Relaxed surfaces of Pt5HfZn (P4/mmm)

Miller indices refer to the conventional cell with roughly a = 4.0 Å, c = 7.2 Å. A slab's termination, or an adsorbate's site, needn't be the most stable one. Unless it was free, the lattice is the bulk crystal's, which may come from another functional.

A (001) slab (4 Hf, 20 Pt and 4 Zn atoms), relaxed in r2SCAN:
28
Lattice="5.6406 0 0 0 5.6406 0 0 0 29.2677" pbc="T T F"
Zn 0 0 7.723
Pt 1.467 1.467 9.105
Pt 4.174 1.467 9.105
Pt 1.467 4.174 9.105
Pt 4.174 4.174 9.105
Pt 0 0 10.975
Hf 2.82 0 11.1
Hf 0 2.82 11.1
Pt 2.82 2.82 11.089
Pt 1.399 1.399 13.036
Pt 4.242 1.399 13.036
Pt 1.399 4.242 13.036
Pt 4.242 4.242 13.036
Zn 2.82 2.82 14.606
Zn 0 0 14.662
Pt 1.422 1.422 16.232
Pt 4.219 1.422 16.232
Pt 1.422 4.219 16.232
Pt 4.219 4.219 16.232
Pt 0 0 18.178
Hf 2.82 0 18.168
Hf 0 2.82 18.168
Pt 2.82 2.82 18.293
Pt 1.354 1.354 20.162
Pt 4.287 1.354 20.162
Pt 1.354 4.287 20.162
Pt 4.287 4.287 20.162
Zn 2.82 2.82 21.544

A (001) slab (2 Hf, 10 Pt and 2 Zn atoms), relaxed in r2SCAN with the first 7 atoms held:
14
Lattice="3.9885 0 0 0 3.9885 0 0 0 27.6803" pbc="T T F"
Pt 0 0 11.067
Hf 1.994 1.994 11.067
Pt 1.994 0 13.046
Pt 0 1.994 13.046
Zn 0 0 14.634
Pt 1.994 0 16.221
Pt 0 1.994 16.221
Zn 0 0 7.547
Pt 1.994 0 9.075
Pt 0 1.994 9.075
Pt 0 0 18.236
Hf 1.994 1.994 18.164
Pt 1.994 0 20.112
Pt 0 1.994 20.112

A (112) slab (5 Hf, 25 Pt and 5 Zn atoms), relaxed in r2SCAN:
35
Lattice="5.6406 0 0 0 9.0944 0 0 0 24.0924" pbc="T T F"
Pt 1.372 3.233 7.489
Pt 4.269 3.233 7.489
Pt 0 5.577 7.501
Zn 2.82 1.003 7.568
Hf 2.82 5.626 7.757
Pt 1.405 7.941 7.806
Pt 4.235 7.941 7.806
Pt 1.406 1.372 9.693
Pt 4.235 1.372 9.693
Hf 0 3.826 9.774
Pt 2.82 3.77 9.793
Zn 0 8.354 9.885
Pt 1.404 6.223 9.99
Pt 4.236 6.223 9.99
Pt 0 2.097 12.046
Hf 2.82 2.097 12.046
Zn 2.82 6.645 12.046
Pt 1.414 8.792 11.961
Pt 4.226 8.792 11.961
Pt 1.414 4.497 12.131
Pt 4.226 4.497 12.131
Pt 1.404 7.066 14.103
Pt 4.236 7.066 14.103
Zn 0 4.936 14.208
Hf 0 0.369 14.318
Pt 2.82 0.425 14.3
Pt 1.406 2.823 14.399
Pt 4.235 2.823 14.399
Pt 1.405 5.349 16.286
Pt 4.235 5.349 16.286
Hf 2.82 7.663 16.335
Zn 2.82 3.192 16.525
Pt 1.372 0.962 16.603
Pt 4.269 0.962 16.603
Pt 0 7.712 16.591

A (113) slab (12 Hf, 60 Pt and 12 Zn atoms), relaxed in r2SCAN:
84
Lattice="5.6406 0 0 0 22.134 0 0 0 25.9079" pbc="T T F"
Zn 0 2.582 7.62
Pt 1.459 4.649 7.739
Pt 4.181 4.649 7.739
Pt 1.398 15.603 7.883
Pt 4.242 15.603 7.883
Pt 2.82 6.891 8.271
Pt 0 17.849 8.296
Hf 0 6.865 8.548
Hf 2.82 17.878 8.615
Pt 1.419 9.099 9.087
Pt 4.221 9.099 9.087
Pt 1.381 20.088 9.11
Pt 4.26 20.088 9.11
Zn 2.82 0.044 9.21
Zn 0 11.217 9.234
Pt 1.424 2.156 9.611
Pt 4.216 2.156 9.611
Pt 1.446 13.324 9.623
Pt 4.194 13.324 9.623
Pt 0 4.525 10.106
Hf 2.82 4.585 10.104
Pt 2.82 15.629 10.209
Hf 0 15.692 10.201
Pt 1.423 6.895 10.827
Pt 4.218 6.895 10.827
Pt 1.399 17.982 10.917
Pt 4.241 17.982 10.917
Zn 2.82 9.01 11.189
Zn 0 20.084 11.254
Pt 1.413 0.043 11.432
Pt 4.228 0.043 11.432
Pt 1.416 11.136 11.414
Pt 4.225 11.136 11.414
Hf 0 2.394 12.029
Pt 2.82 2.414 12.035
Pt 0 13.473 12.028
Hf 2.82 13.472 12.057
Pt 1.4 4.75 12.542
Pt 4.241 4.75 12.542
Pt 1.417 15.822 12.623
Pt 4.224 15.822 12.623
Zn 0 6.902 12.908
Zn 2.82 17.96 13
Pt 1.404 9.041 13.285
Pt 4.237 9.041 13.285
Pt 1.42 20.112 13.366
Pt 4.22 20.112 13.366
Pt 0 0.315 13.873
Hf 2.82 0.334 13.879
Hf 0 11.391 13.851
Pt 2.82 11.39 13.88
Pt 1.408 2.685 14.476
Pt 4.233 2.685 14.476
Pt 1.404 13.727 14.494
Pt 4.236 13.727 14.494
Zn 2.82 4.779 14.654
Zn 0 15.853 14.719
Pt 1.421 6.88 14.991
Pt 4.219 6.88 14.991
Pt 1.397 17.967 15.081
Pt 4.243 17.967 15.081
Pt 0 9.234 15.699
Hf 2.82 9.17 15.706
Hf 0 20.278 15.803
Pt 2.82 20.337 15.802
Pt 1.396 0.573 16.297
Pt 4.244 0.573 16.297
Pt 1.374 11.538 16.285
Pt 4.266 11.538 16.285
Zn 0 2.684 16.698
Zn 2.82 13.646 16.674
Pt 1.439 4.775 16.798
Pt 4.201 4.775 16.798
Pt 1.401 15.764 16.821
Pt 4.24 15.764 16.821
Hf 0 6.984 17.293
Hf 2.82 17.998 17.36
Pt 2.82 7.014 17.612
Pt 0 17.971 17.637
Pt 1.422 9.26 18.025
Pt 4.218 9.26 18.025
Pt 1.361 20.213 18.169
Pt 4.28 20.213 18.169
Zn 2.82 0.146 18.287
